Relaxed structures from a DFT study of an O vacancy near the interface of Al2O3 on Si(001)

They can include metastable forms and reference structures, such as a clean host or a free molecule. Learned potentials proposed many of the starting structures, and made any amorphous part.

A reaction's end (Al54H6O92Si104, charge +2), relaxed in r2SCAN:
256
Lattice="10.8885 0 0 0 10.8885 0 0.0498 0.3116 31.9149" pbc="T T T"
O 1.458 4.228 -0.002
O 4.023 7.056 0.107
Si 0.24 5.274 0.519
Si 5.1 5.891 0.54
Si 5.988 10.407 0.492
Si 8.356 2.549 0.553
Si 7.717 8.737 0.636
Si 10.682 0.405 0.693
Si 2.555 3.169 0.694
Si 3.036 8.222 0.712
Si 6.848 1.31 1.844
Si 1.373 6.937 1.81
Si 6.792 6.949 1.844
Si 9.559 4.14 1.865
Si 9.472 9.664 1.888
Si 1.416 1.529 1.956
Si 4.091 4.316 1.99
Si 4.296 9.653 1.998
Si 2.822 0.129 3.23
Si 5.494 2.807 3.158
Si 8.193 5.56 3.158
Si 0.014 8.282 3.176
Si 10.878 2.83 3.322
Si 2.691 5.634 3.317
Si 8.184 0.106 3.353
Si 5.523 8.242 3.374
Si 6.839 4.188 4.542
Si 1.396 9.648 4.549
Si 4.131 1.505 4.604
Si 1.362 4.22 4.647
Si 9.538 6.925 4.565
Si 9.544 1.475 4.682
Si 4.087 6.935 4.678
Si 6.857 9.613 4.713
Si 5.471 5.53 5.948
Si 0.047 0.097 5.964
Si 5.46 0.123 5.997
Si 2.745 2.844 5.971
Si 8.169 2.861 5.982
Si 10.886 5.582 5.979
Si 8.221 8.248 6.016
Si 2.724 8.312 5.982
Si 1.384 1.469 7.337
Si 4.109 4.197 7.324
Si 9.533 4.215 7.347
Si 1.375 6.941 7.34
Si 6.822 6.886 7.342
Si 9.581 9.637 7.34
Si 6.819 1.49 7.352
Si 4.082 9.649 7.36
Si 2.721 0.113 8.722
Si 8.199 0.109 8.683
Si 10.89 2.828 8.694
Si 5.449 2.852 8.7
Si 2.751 5.562 8.676
Si 8.18 5.553 8.726
Si 0.03 8.296 8.711
Si 5.452 8.258 8.696
Si 4.088 1.488 10.046
Si 1.376 4.208 10.026
Si 6.831 9.631 10.036
Si 9.524 1.468 10.084
Si 6.82 4.183 10.079
Si 4.109 6.884 10.085
Si 9.544 6.953 10.053
Si 1.357 9.646 10.105
Si 5.484 0.139 11.364
Si 2.713 2.837 11.391
Si 10.903 5.579 11.373
Si 2.732 8.254 11.417
Si 8.179 8.288 11.433
Si 8.134 2.803 11.459
Si 5.503 5.538 11.472
Si 10.857 10.998 11.478
Si 9.502 4.25 12.704
Si 4.138 9.658 12.672
Si 1.334 1.522 12.78
Si 4.14 4.098 12.764
Si 1.358 6.898 12.783
Si 6.887 6.917 12.844
Si 6.779 1.421 12.865
Si 9.456 9.655 12.871
Si 2.808 5.502 14.028
Si 2.762 10.985 14
Si 10.806 2.935 14.079
Si 10.825 8.236 14.146
Si 5.522 8.395 14.072
Si 8.24 5.514 14.228
Si 5.383 2.707 14.263
Si 8.079 10.993 14.337
Si 4.174 6.963 15.263
Si 1.334 9.708 15.312
Si 1.432 4.182 15.382
Si 9.435 1.648 15.538
Si 6.769 4.133 15.528
Si 3.979 1.256 15.655
Si 9.592 6.892 15.667
Si 6.704 9.581 15.785
Si 0.394 0.61 16.452
Si 2.689 8.251 16.481
Si 2.114 2.276 16.613
Si 5.654 5.829 16.657
Si 0.586 5.883 16.73
Si 7.955 7.973 17.015
Si 7.942 2.772 17.069
O 1.66 7.125 17.141
Si 4.887 10.488 17.207
O 6.861 6.757 17.357
H 7.069 1.502 17.484
H 4.805 5.305 17.745
O 3.768 9.13 17.654
H 0.084 0.249 17.874
O 0.492 5.16 18.199
O 2.155 2.433 18.28
O 8.548 8.648 18.36
O 8.345 3.381 18.492
H 9.245 0.866 18.563
O 5.181 0.26 18.779
Al 1.618 0.95 19.299
Al 0.956 3.722 19.284
O 1.611 10.113 19.254
O 8.78 0.731 19.404
Al 6.897 0.775 19.432
O 5.481 7.718 19.447
Al 3.806 8.366 19.38
O 0.287 2.094 19.694
O 2.394 4.718 19.731
Al 1.184 6.152 19.715
O 5.377 4.78 19.807
O 2.319 7.571 19.835
O 7.946 5.58 19.896
Al 6.293 6.212 19.929
Al 8.677 9.284 19.971
O 10.761 7.334 20.11
Al 7.66 3.757 20.159
O 6.59 2.265 20.265
Al 0.911 8.884 20.33
O 7.065 10.08 20.321
Al 4.333 0.228 20.538
O 10.887 4.88 20.508
O 2.831 1.116 20.591
Al 3.893 4.486 20.6
Al 9.851 1.588 20.712
Al 9.325 6.381 20.728
O 4.294 9.402 20.724
O 10.182 9.772 20.724
Al 6.004 8.665 21.011
O 8.243 7.956 21.118
O 9.07 3.077 21.189
O 4.135 3.067 21.637
O 6.046 6.798 21.651
O 5.31 0.719 21.898
O 6.941 4.06 22.03
O 3.451 5.593 21.997
O 10.615 0.928 22.108
Al 2.679 2.103 22.069
Al 5.86 2.51 22.084
O 1.48 3.415 22.129
O 1.39 9.267 22.096
Al 10.608 4.385 22.217
O 9.128 5.573 22.327
Al 10.604 10.024 22.531
Al 4.712 6.532 22.741
O 6.269 9.155 22.739
O 7.423 1.668 22.878
Al 8.253 8.394 22.891
Al 6.738 10.932 22.919
Al 8.382 3.122 22.974
Al 2.234 4.776 22.981
Al 7.306 5.519 23.139
O 0.772 5.701 23.06
O 10.043 8.304 23.177
O 8.428 10.193 23.207
O 4.002 7.993 23.29
O 2.082 1.129 23.381
Al 2.452 8.821 23.409
O 10.133 3.129 23.499
Al 0.309 1.672 23.728
O 5.339 2.729 23.947
O 5.534 5.544 23.908
O 7.66 7.119 23.949
Al 0.051 7.025 24.009
O 7.973 4.289 24.338
Al 5.011 9.226 24.276
O 10.725 10.814 24.29
O 3.002 4.066 24.362
O 3.276 9.936 24.55
O 5.827 10.85 24.51
O 1.497 7.918 24.602
Al 4.765 4.203 24.68
Al 9.104 10.463 24.858
Al 2.237 0.489 25.127
Al 5.141 1.44 25.101
O 1.039 2.015 25.445
O 10.258 6.145 25.367
Al 8.885 5.035 25.62
O 5.7 8.286 25.631
O 3.507 1.628 25.712
Al 7.382 7.654 25.657
O 8.53 9.025 25.678
Al 2.326 3.189 25.892
O 8.55 0.609 26.173
Al 1.974 8.398 26.28
O 7.709 6.065 26.435
O 1.517 10.199 26.429
O 4.473 4.343 26.451
O 1.859 4.944 26.465
O 5.915 2.042 26.569
O 9.892 4.2 26.823
O 3.466 7.434 26.765
Al 0.29 5.703 26.934
Al 3.38 5.694 27.08
Al 7.373 1.367 27.201
O 0.781 7.484 27.204
Al 5.186 8.099 27.42
Al 8.225 9.732 27.366
Al 4.724 2.856 27.675
O 7.253 8.257 27.654
Al 0.439 10.848 27.734
O 2.731 2.92 27.77
O 9.954 9.702 27.903
Al 9.697 2.958 28.021
O 7.983 2.637 28.197
Al 7.612 6.555 28.173
O 7.059 10.866 28.212
O 5.65 6.528 28.256
O 10.618 1.486 28.352
O 4.684 9.426 28.356
O 9.436 6.851 28.517
Al 10.62 8.115 28.495
O 0.542 5.191 28.684
O 4.435 1.341 28.751
O 5.598 3.774 28.942
O 3.313 5.28 28.86
O 1.812 10.92 28.931
Al 2.707 1.529 28.961
Al 1.92 4.179 29.006
Al 5.452 10.742 29.122
O 7.962 5.2 29.296
Al 5.004 5.394 29.429
Al 7.273 3.619 29.542
Al 9.817 5.383 29.629
O 9.931 3.497 29.702
O 1.651 2.644 29.936
O 0.551 8.579 29.879
Al 10.842 2.036 30.21
Al 1.405 9.924 30.382
O 5.693 10.905 30.836
O 0.392 0.395 31.043
O 5.535 5.53 31.041
O 7.53 3.13 31.155
O 10.305 6.011 31.16
H 8.187 8.668 31.166
H 3.441 2.859 31.542
O 2.636 9.579 31.485
O 9.772 1.948 31.885

A reaction's end (Al54H6O92Si104, charge +2), relaxed in r2SCAN:
256
Lattice="10.8885 0 0 0 10.8885 0 0.0498 0.3116 31.9149" pbc="T T T"
O 4.1 7.106 0.074
Si 8.39 2.56 0.545
Si 0.251 5.367 0.496
Si 5.166 5.941 0.539
Si 6.056 10.416 0.493
Si 2.626 3.251 0.593
Si 7.798 8.769 0.616
Si 10.722 0.418 0.672
Si 3.104 8.274 0.666
Si 6.898 1.33 1.843
Si 9.644 4.137 1.838
Si 1.452 6.983 1.781
Si 6.876 6.983 1.821
Si 1.477 1.597 1.869
Si 9.538 9.688 1.886
Si 4.131 4.371 1.961
Si 4.359 9.683 1.981
Si 5.547 2.844 3.124
Si 8.286 5.592 3.12
Si 2.895 0.196 3.172
Si 0.089 8.316 3.157
Si 8.252 0.136 3.342
Si 0.082 2.858 3.297
Si 2.747 5.67 3.302
Si 5.6 8.271 3.349
Si 6.921 4.223 4.495
Si 9.623 6.952 4.542
Si 1.483 9.698 4.502
Si 4.204 1.543 4.577
Si 1.438 4.251 4.632
Si 4.17 6.964 4.649
Si 9.633 1.5 4.651
Si 6.933 9.639 4.694
Si 0.139 0.13 5.932
Si 2.832 2.88 5.949
Si 8.261 2.897 5.936
Si 5.566 5.563 5.914
Si 2.817 8.36 5.938
Si 5.543 0.16 5.967
Si 0.082 5.617 5.958
Si 8.309 8.28 5.989
Si 1.478 1.497 7.309
Si 6.921 1.525 7.307
Si 4.213 4.228 7.292
Si 9.624 4.242 7.316
Si 6.918 6.916 7.312
Si 1.476 6.98 7.298
Si 4.176 9.681 7.329
Si 9.679 9.668 7.306
Si 8.303 0.149 8.641
Si 2.863 5.607 8.635
Si 2.823 0.145 8.691
Si 0.105 2.862 8.661
Si 5.562 2.884 8.662
Si 8.28 5.583 8.692
Si 0.137 8.331 8.673
Si 5.556 8.294 8.664
Si 4.212 1.51 10
Si 9.63 1.503 10.048
Si 1.502 4.238 9.98
Si 6.925 4.218 10.05
Si 9.659 6.978 10.005
Si 6.943 9.669 9.994
Si 4.221 6.918 10.056
Si 1.468 9.672 10.073
Si 5.601 0.168 11.334
Si 2.862 2.873 11.34
Si 0.145 5.613 11.32
Si 0.083 0.142 11.432
Si 8.247 2.844 11.423
Si 5.616 5.576 11.449
Si 2.853 8.29 11.393
Si 8.297 8.318 11.373
Si 9.634 4.295 12.647
Si 1.485 1.55 12.701
Si 1.49 6.915 12.747
Si 4.269 9.682 12.658
Si 6.889 1.465 12.827
Si 4.274 4.122 12.752
Si 7.01 6.968 12.799
Si 9.575 9.67 12.81
Si 2.896 0.145 13.964
Si 0.084 2.964 13.971
Si 2.931 5.515 14.015
Si 0.071 8.264 14.087
Si 5.65 8.415 14.072
Si 8.388 5.585 14.161
Si 5.54 2.763 14.274
Si 8.187 11.003 14.252
Si 9.634 1.617 15.347
Si 4.328 6.939 15.262
Si 1.495 9.703 15.251
Si 1.536 4.195 15.358
Si 7.009 4.186 15.495
Si 4.087 1.3 15.645
Si 9.723 6.957 15.62
Si 6.825 9.646 15.77
Si 0.516 0.576 16.377
Si 2.828 8.238 16.44
Si 2.174 2.268 16.582
Si 0.683 5.905 16.701
Si 5.881 5.865 16.65
Si 8.279 2.744 16.883
Si 8.121 8.08 16.99
O 1.782 7.125 17.085
H 7.304 1.644 17.234
Si 4.952 10.511 17.201
O 7.006 6.892 17.304
O 3.834 9.107 17.658
H 0.137 0.286 17.802
H 5.123 5.294 17.784
O 8.961 3.356 18.239
O 0.532 5.18 18.166
O 2.054 2.388 18.256
O 8.729 8.705 18.342
O 5.127 0.357 18.742
Al 0.823 3.62 19.219
Al 1.527 0.856 19.255
O 1.597 10.011 19.267
Al 3.707 8.268 19.383
O 5.303 7.448 19.546
O 6.724 2.592 19.631
H 5.917 3.191 19.614
O 8.53 0.587 19.801
Al 6.758 0.751 19.789
O 0.241 1.982 19.751
Al 8.175 3.717 19.767
O 2.24 4.583 19.829
O 7.848 5.485 19.817
Al 1.073 6.041 19.758
O 2.222 7.467 19.849
O 5.129 4.573 19.865
Al 8.606 9.507 19.9
Al 6.129 5.95 20.043
O 6.836 9.842 20.103
O 10.684 7.226 20.188
Al 0.84 8.789 20.333
O 10.732 4.722 20.427
Al 4.253 11.055 20.383
O 2.77 1.065 20.565
Al 9.768 1.432 20.717
Al 3.684 4.355 20.734
Al 9.145 6.457 20.731
O 4.236 9.358 20.671
O 10.161 9.693 20.747
Al 5.965 8.534 20.948
O 8.126 7.975 21.09
O 8.998 2.986 21.173
O 5.614 0.847 21.386
O 6.026 6.606 21.743
O 4.022 2.935 21.782
Al 2.5 1.999 22.06
O 3.345 5.486 22.104
O 1.332 9.179 22.106
O 10.526 0.862 22.156
O 1.378 3.356 22.202
O 6.784 4.012 22.165
Al 10.501 4.331 22.172
O 8.998 5.533 22.272
Al 5.726 2.602 22.386
Al 10.575 9.957 22.536
O 6.165 9.146 22.662
Al 4.624 6.443 22.792
Al 8.175 8.368 22.872
Al 6.702 10.899 22.879
O 7.287 1.674 22.962
Al 8.27 3.14 22.971
O 0.648 5.644 23.038
Al 2.104 4.698 23.102
Al 7.182 5.513 23.172
O 3.936 7.943 23.237
O 9.956 8.26 23.186
O 8.328 10.164 23.224
O 1.955 1.027 23.375
Al 2.366 8.71 23.416
O 10.016 3.093 23.479
Al 0.189 1.63 23.744
O 5.424 5.541 24.029
Al 10.841 6.969 24.015
O 7.561 7.128 23.965
O 5.24 2.749 24.119
Al 4.899 9.187 24.232
O 10.652 10.74 24.317
O 5.624 10.869 24.342
O 7.915 4.307 24.374
O 2.904 4.023 24.479
O 1.426 7.808 24.614
O 3.157 9.827 24.556
Al 4.651 4.234 24.844
Al 9.023 10.435 24.875
Al 2.1 0.383 25.108
Al 5.01 1.382 25.172
O 10.184 6.115 25.39
O 0.902 1.951 25.457
O 3.367 1.494 25.644
O 5.58 8.303 25.628
Al 8.798 5.05 25.668
Al 7.271 7.661 25.677
O 8.443 9.014 25.708
Al 2.2 3.089 25.966
O 8.435 0.612 26.152
Al 1.879 8.331 26.297
O 1.413 10.125 26.442
O 1.74 4.88 26.526
O 7.623 6.084 26.476
O 5.784 1.969 26.642
O 4.435 4.396 26.59
O 9.811 4.25 26.911
O 3.349 7.36 26.856
Al 0.224 5.669 26.988
Al 7.298 1.362 27.23
Al 3.208 5.606 27.229
O 0.65 7.46 27.212
Al 5.063 8.084 27.443
Al 8.138 9.716 27.394
O 7.12 8.268 27.645
O 2.785 2.792 27.671
Al 0.372 10.851 27.734
Al 4.64 2.846 27.761
O 9.87 9.718 27.932
Al 9.63 2.976 28.067
O 7.914 2.641 28.218
Al 7.495 6.585 28.212
O 6.999 10.861 28.241
O 5.563 6.544 28.338
O 10.53 1.486 28.372
O 4.596 9.437 28.369
Al 10.542 8.131 28.52
O 9.276 6.957 28.637
O 0.456 5.34 28.82
O 4.387 1.349 28.897
O 1.759 10.976 28.905
Al 2.646 1.6 28.95
O 5.533 3.771 29.007
O 3.199 5.246 29.046
Al 5.383 10.739 29.151
O 7.887 5.197 29.303
Al 4.937 5.384 29.488
Al 7.204 3.619 29.569
O 9.905 3.53 29.734
Al 1.702 4.508 29.731
Al 9.688 5.452 29.66
O 0.575 8.589 29.849
O 1.586 2.696 29.944
Al 10.802 2.02 30.183
Al 1.43 9.942 30.337
O 5.737 10.868 30.849
O 0.399 0.388 31.028
O 5.569 5.521 31.067
H 8.267 8.715 31.143
O 7.532 3.145 31.174
O 10.234 6.071 31.194
H 3.513 2.996 31.418
O 2.674 9.609 31.437
O 1.605 4.694 31.633
O 9.781 1.939 31.868

A reaction's end (Al54H6O92Si104, charge +2), relaxed in r2SCAN:
256
Lattice="10.8885 0 0 0 10.8885 0 0.0498 0.3116 31.9149" pbc="T T T"
O 4.078 7.103 0.083
Si 8.384 2.557 0.526
Si 0.26 5.356 0.485
Si 5.144 5.934 0.535
Si 6.039 10.423 0.483
Si 2.616 3.241 0.599
Si 7.774 8.768 0.62
Si 10.712 0.418 0.663
Si 3.09 8.275 0.673
Si 6.881 1.338 1.835
Si 9.628 4.139 1.827
Si 1.433 6.982 1.784
Si 6.848 6.982 1.825
Si 1.452 1.597 1.879
Si 9.516 9.693 1.885
Si 4.108 4.372 1.97
Si 4.343 9.689 1.984
Si 5.521 2.842 3.129
Si 8.261 5.588 3.118
Si 2.867 0.193 3.179
Si 0.059 8.312 3.158
Si 8.224 0.138 3.342
Si 0.048 2.858 3.302
Si 2.719 5.67 3.31
Si 5.57 8.272 3.356
Si 6.888 4.225 4.502
Si 9.587 6.953 4.547
Si 1.446 9.699 4.509
Si 4.17 1.544 4.584
Si 1.401 4.253 4.639
Si 9.594 1.505 4.66
Si 4.134 6.97 4.659
Si 6.899 9.644 4.7
Si 0.096 0.13 5.942
Si 5.525 5.565 5.922
Si 5.501 0.159 5.977
Si 2.791 2.88 5.958
Si 8.217 2.9 5.952
Si 0.04 5.617 5.968
Si 8.268 8.28 5.997
Si 2.773 8.36 5.952
Si 1.43 1.501 7.322
Si 6.869 1.529 7.324
Si 4.165 4.233 7.303
Si 9.576 4.249 7.333
Si 6.87 6.92 7.325
Si 1.425 6.984 7.314
Si 4.127 9.686 7.344
Si 9.631 9.671 7.319
Si 2.807 5.605 8.65
Si 2.768 0.146 8.71
Si 8.249 0.151 8.656
Si 0.051 2.862 8.679
Si 5.503 2.887 8.681
Si 8.226 5.589 8.713
Si 0.081 8.333 8.692
Si 5.5 8.294 8.679
Si 4.143 1.521 10.026
Si 1.437 4.244 10.001
Si 9.595 6.993 10.035
Si 6.879 9.678 10.009
Si 9.572 1.503 10.07
Si 6.868 4.219 10.068
Si 4.158 6.92 10.072
Si 1.405 9.676 10.096
Si 0.075 5.615 11.344
Si 5.531 0.172 11.352
Si 8.183 2.84 11.447
Si 2.779 2.875 11.373
Si 2.783 8.287 11.412
Si 8.229 8.343 11.405
Si 10.905 0.143 11.465
Si 5.552 5.574 11.463
Si 9.565 4.29 12.676
Si 4.191 9.689 12.669
Si 1.401 1.55 12.751
Si 4.2 4.129 12.768
Si 1.411 6.92 12.774
Si 6.932 6.982 12.809
Si 6.822 1.46 12.855
Si 9.502 9.692 12.867
Si 10.886 2.974 14.035
Si 2.855 5.518 14.033
Si 2.817 11.02 13.995
Si 10.872 8.259 14.128
Si 5.57 8.428 14.079
Si 8.321 5.608 14.165
Si 5.436 2.728 14.282
Si 8.091 11.019 14.334
Si 4.213 6.988 15.262
Si 1.381 9.726 15.286
Si 1.486 4.187 15.394
Si 6.837 4.264 15.448
Si 9.53 1.659 15.475
Si 4.012 1.268 15.684
Si 9.641 6.942 15.671
Si 6.73 9.609 15.816
Si 0.427 0.593 16.453
Si 2.711 8.259 16.47
Si 2.127 2.26 16.635
Si 0.614 5.879 16.734
Si 5.719 5.894 16.662
Si 8.274 3.114 16.902
Si 8.02 8.04 17.049
H 7.03 1.236 17.073
O 1.689 7.12 17.106
H 6.545 1.775 17.303
O 6.912 6.828 17.342
Si 4.875 10.476 17.279
H 4.939 5.269 17.747
O 3.752 9.108 17.655
H 0.056 0.233 17.854
O 0.473 5.12 18.175
O 2.098 2.357 18.3
O 8.609 8.686 18.389
O 8.379 3.341 18.451
O 5.088 0.249 18.826
O 1.611 10.009 19.247
Al 1.51 0.852 19.312
Al 0.894 3.627 19.297
Al 3.698 8.294 19.391
O 5.337 7.612 19.457
O 0.194 2.005 19.685
O 2.333 4.622 19.736
O 8.541 0.542 19.794
O 5.252 4.75 19.825
Al 1.109 6.044 19.759
O 2.236 7.467 19.832
O 7.869 5.562 19.886
Al 6.766 0.695 19.991
Al 6.189 6.15 19.963
Al 8.61 9.475 19.977
O 10.71 7.231 20.14
O 6.535 2.4 20.24
Al 7.696 3.753 20.185
Al 0.86 8.783 20.333
O 6.85 9.832 20.298
O 10.859 4.749 20.482
Al 4.192 11.014 20.478
O 2.725 1.047 20.611
Al 3.803 4.408 20.631
Al 9.733 1.488 20.701
O 10.203 9.684 20.744
Al 9.197 6.459 20.752
O 4.152 9.316 20.758
O 8.232 7.974 21.137
Al 5.859 8.567 21.058
O 9.05 3.052 21.218
O 5.454 0.666 21.612
O 4.07 2.97 21.651
O 5.987 6.757 21.673
O 3.39 5.5 22.039
O 10.555 0.884 22.114
Al 2.585 2.045 22.075
Al 5.825 2.548 22.066
O 6.919 4.062 22.073
O 1.375 9.181 22.1
O 1.416 3.357 22.176
Al 10.529 4.324 22.189
O 9.074 5.563 22.314
Al 10.62 9.977 22.52
Al 4.656 6.445 22.765
O 6.142 9.125 22.767
O 7.348 1.635 22.858
Al 8.241 8.355 22.895
Al 6.687 10.875 22.942
Al 8.331 3.083 23.011
Al 2.159 4.714 23.04
O 0.701 5.647 23.054
Al 7.279 5.496 23.188
O 10.016 8.28 23.214
O 8.339 10.146 23.233
O 3.946 7.896 23.314
O 2.01 1.047 23.368
Al 2.406 8.721 23.422
O 10.073 3.086 23.522
Al 0.247 1.623 23.725
O 5.307 2.727 23.946
O 5.507 5.506 23.941
Al 10.891 6.971 24.02
O 7.615 7.109 23.974
Al 4.943 9.172 24.274
O 10.682 10.757 24.29
O 2.957 4.022 24.414
O 7.95 4.268 24.384
O 3.215 9.855 24.539
O 5.729 10.838 24.47
O 1.458 7.833 24.626
Al 4.718 4.187 24.735
Al 9.063 10.423 24.861
Al 2.183 0.413 25.102
Al 5.091 1.43 25.091
O 10.22 6.115 25.391
O 0.972 1.941 25.456
O 3.453 1.544 25.611
Al 8.842 5.039 25.667
Al 7.316 7.651 25.683
O 5.622 8.263 25.657
O 8.486 9.005 25.71
Al 2.262 3.108 25.925
O 8.498 0.604 26.15
Al 1.919 8.336 26.3
O 1.473 10.139 26.431
O 4.474 4.385 26.504
O 1.785 4.889 26.486
O 7.666 6.072 26.478
O 5.857 2.026 26.573
O 9.856 4.244 26.907
O 3.387 7.361 26.854
Al 0.271 5.67 26.973
Al 7.333 1.363 27.192
Al 3.264 5.598 27.176
O 0.691 7.462 27.217
Al 5.099 8.073 27.449
Al 8.18 9.721 27.384
O 2.822 2.809 27.647
Al 4.682 2.851 27.693
O 7.175 8.268 27.663
Al 0.415 10.858 27.707
O 9.917 9.721 27.927
Al 9.669 2.967 28.053
O 7.956 2.629 28.202
Al 7.538 6.582 28.21
O 7.022 10.869 28.213
O 5.607 6.535 28.332
O 10.574 1.486 28.362
O 4.63 9.416 28.388
Al 10.577 8.132 28.518
O 9.318 6.948 28.635
O 4.432 1.346 28.835
O 0.494 5.33 28.806
Al 2.691 1.604 28.914
O 1.792 10.981 28.901
O 5.565 3.767 28.967
O 3.238 5.239 29.007
Al 5.416 10.74 29.126
O 7.919 5.189 29.301
Al 7.233 3.607 29.536
Al 4.967 5.372 29.466
Al 9.723 5.441 29.642
O 9.938 3.522 29.726
Al 1.748 4.5 29.699
O 1.633 2.692 29.93
O 0.595 8.587 29.861
Al 10.844 2.018 30.163
Al 1.447 9.95 30.328
O 5.735 10.882 30.838
O 0.411 0.394 31.026
O 5.547 5.509 31.068
O 7.532 3.134 31.152
O 10.246 6.062 31.186
H 8.248 8.704 31.153
H 3.521 2.962 31.452
O 2.67 9.623 31.455
O 1.617 4.685 31.624
O 9.777 1.937 31.864
